Relaxed structures: Fm-3m ZrO2(110) on Pnma SrV2O6(001)

2 cells of ZrO2(110) on 1 of SrV2O6(001), with [1-10] along [010]; the film is strained by +1.5% and −4.9% in the plane and +0.4% along its normal. The learned potential PET-MAD placed the film on the substrate, for up to three pairs of terminations. DFT then relaxed up to 6 Å on each side of the interface, with the rest of the substrate held and the rest of the film rigid, and the same atoms of each slab alone.

The interface (80 O, 6 Sr, 12 V and 22 Zr atoms), relaxed in r2SCAN+rVV10:
120
Lattice="3.6458 0 0 0 9.6631 0 0 0 51.2" pbc="T T F"
O 0.914 5.756 6.884
O 2.735 7.846 7.283
V 0.914 7.253 7.593
O 0.912 9.375 7.616
O 2.737 1.723 7.651
V 2.74 0.059 8.034
Sr 0.911 3.503 8.074
O 0.914 6.96 9.182
O 2.736 4.526 9.539
O 2.739 9.489 9.667
O 0.914 2.119 10.085
V 2.733 4.864 11.156
Sr 0.913 8.419 11.19
O 2.736 6.506 11.392
O 0.912 4.525 11.621
V 0.91 2.475 11.654
O 2.735 2.96 11.94
O 0.911 0.998 12.462
O 2.734 8.665 13.02
O 0.911 6.711 13.566
O 2.734 5.145 13.857
V 2.734 7.193 13.855
O 0.911 3.147 14.068
Sr 2.734 1.269 14.259
V 0.911 4.801 14.323
O 2.734 7.565 15.431
O 0.911 0.264 15.802
O 0.911 5.096 15.947
O 2.734 2.733 16.319
V 0.911 9.632 17.427
Sr 2.734 6.101 17.491
O 0.911 7.979 17.681
O 2.734 0.314 17.893
V 2.734 2.361 17.895
O 0.911 1.88 18.184
O 2.734 3.834 18.73
O 0.911 5.83 19.288
O 2.74 7.767 19.815
V 0.916 7.298 20.124
O 0.92 9.345 20.091
O 2.746 1.665 20.346
Sr 0.897 3.532 20.481
V 2.745 0.012 20.565
O 2.689 4.858 21.67
O 0.927 7.022 21.719
O 2.743 9.333 22.17
O 1.109 2.173 22.625
V 2.559 5.013 23.302
O 0.817 4.638 23.576
Sr 0.955 8.524 23.826
V 0.688 2.633 24.117
O 2.746 6.543 24.149
O 2.647 3.423 24.256
O 3.378 1.093 24.43
O 1.125 2.525 26.02
O 1.016 7.404 26.177
O 1.168 0.138 26.391
Zr 2.937 1.206 26.437
O 1.093 4.995 26.372
Zr 2.952 6.114 26.374
O 2.943 2.465 28.034
Zr 1.113 3.733 27.998
Zr 1.107 8.486 28.013
O 2.931 4.853 28.106
O 2.904 7.261 28.061
O 2.957 9.651 28.149
O 1.122 0.062 29.907
Zr 2.94 1.252 29.913
O 1.117 2.477 29.866
O 1.106 4.887 29.868
Zr 2.927 6.083 29.911
O 1.098 7.295 29.88
O 2.934 0.043 31.681
O 2.934 2.466 31.682
Zr 1.111 3.67 31.682
O 2.934 4.874 31.681
O 2.934 7.297 31.682
Zr 1.111 8.501 31.682
O 1.111 0.05 33.486
Zr 2.934 1.254 33.485
O 1.112 2.459 33.485
O 1.111 4.881 33.486
Zr 2.934 6.085 33.485
O 1.112 7.29 33.485
O 2.934 0.043 35.289
O 2.934 2.466 35.289
Zr 1.111 3.67 35.289
O 2.934 4.874 35.289
O 2.934 7.297 35.289
Zr 1.111 8.501 35.289
O 1.111 0.05 37.093
Zr 2.934 1.254 37.093
O 1.112 2.459 37.092
O 1.111 4.881 37.093
Zr 2.934 6.085 37.093
O 1.112 7.29 37.092
O 2.934 0.043 38.896
O 2.934 2.466 38.897
Zr 1.111 3.67 38.896
O 2.934 4.874 38.896
O 2.934 7.297 38.897
Zr 1.111 8.501 38.896
Zr 2.933 1.253 40.628
Zr 2.933 6.084 40.628
O 1.111 0.051 40.693
O 1.112 2.459 40.693
O 1.111 4.883 40.693
O 1.112 7.29 40.693
O 2.935 0.035 42.487
O 2.935 2.468 42.489
O 2.935 4.867 42.487
O 2.935 7.3 42.489
Zr 1.112 3.668 42.637
Zr 1.112 8.499 42.637
Zr 2.935 1.252 44.092
Zr 2.935 6.084 44.092
O 1.11 0.076 44.328
O 1.112 2.435 44.33
O 1.11 4.907 44.328
O 1.112 7.266 44.33

The strained slab of Fm-3m ZrO2(110) alone (44 O and 22 Zr atoms), relaxed in r2SCAN+rVV10:
66
Lattice="3.6458 0 0 0 9.6631 0 0 0 32" pbc="T T F"
O 1.113 0.078 6.963
O 1.113 2.437 6.965
O 1.112 4.91 6.963
O 1.113 7.268 6.964
Zr 2.937 1.251 7.187
Zr 2.937 6.082 7.187
Zr 1.113 3.667 8.64
Zr 1.113 8.498 8.639
O 2.936 0.03 8.792
O 2.936 2.465 8.793
O 2.936 4.861 8.793
O 2.936 7.297 8.792
O 1.113 0.062 10.595
Zr 2.937 1.256 10.648
O 1.113 2.473 10.592
O 1.113 4.894 10.595
Zr 2.936 6.088 10.648
O 1.113 7.305 10.592
O 2.937 0.044 12.393
O 2.936 2.467 12.394
Zr 1.113 3.671 12.394
O 2.937 4.875 12.393
O 2.936 7.298 12.394
Zr 1.113 8.502 12.394
O 1.113 0.051 14.198
Zr 2.936 1.255 14.197
O 1.114 2.46 14.197
O 1.113 4.883 14.198
Zr 2.936 6.087 14.197
O 1.114 7.291 14.197
O 2.937 0.044 16.001
O 2.936 2.467 16.002
Zr 1.113 3.671 16.001
O 2.937 4.875 16.001
O 2.936 7.298 16.002
Zr 1.113 8.502 16.001
O 1.113 0.051 17.805
Zr 2.936 1.255 17.805
O 1.114 2.46 17.804
O 1.113 4.883 17.805
Zr 2.936 6.087 17.805
O 1.114 7.291 17.804
O 2.937 0.044 19.608
O 2.936 2.467 19.609
Zr 1.113 3.671 19.608
O 2.937 4.875 19.608
O 2.936 7.298 19.609
Zr 1.113 8.502 19.608
Zr 2.936 1.254 21.34
Zr 2.936 6.085 21.34
O 1.113 0.052 21.405
O 1.114 2.46 21.405
O 1.113 4.884 21.405
O 1.114 7.292 21.405
O 2.937 0.036 23.2
O 2.937 2.469 23.201
O 2.937 4.868 23.2
O 2.937 7.301 23.201
Zr 1.114 3.669 23.349
Zr 1.114 8.501 23.349
Zr 2.937 1.254 24.804
Zr 2.937 6.085 24.804
O 1.112 0.077 25.04
O 1.114 2.436 25.042
O 1.112 4.908 25.04
O 1.114 7.267 25.042
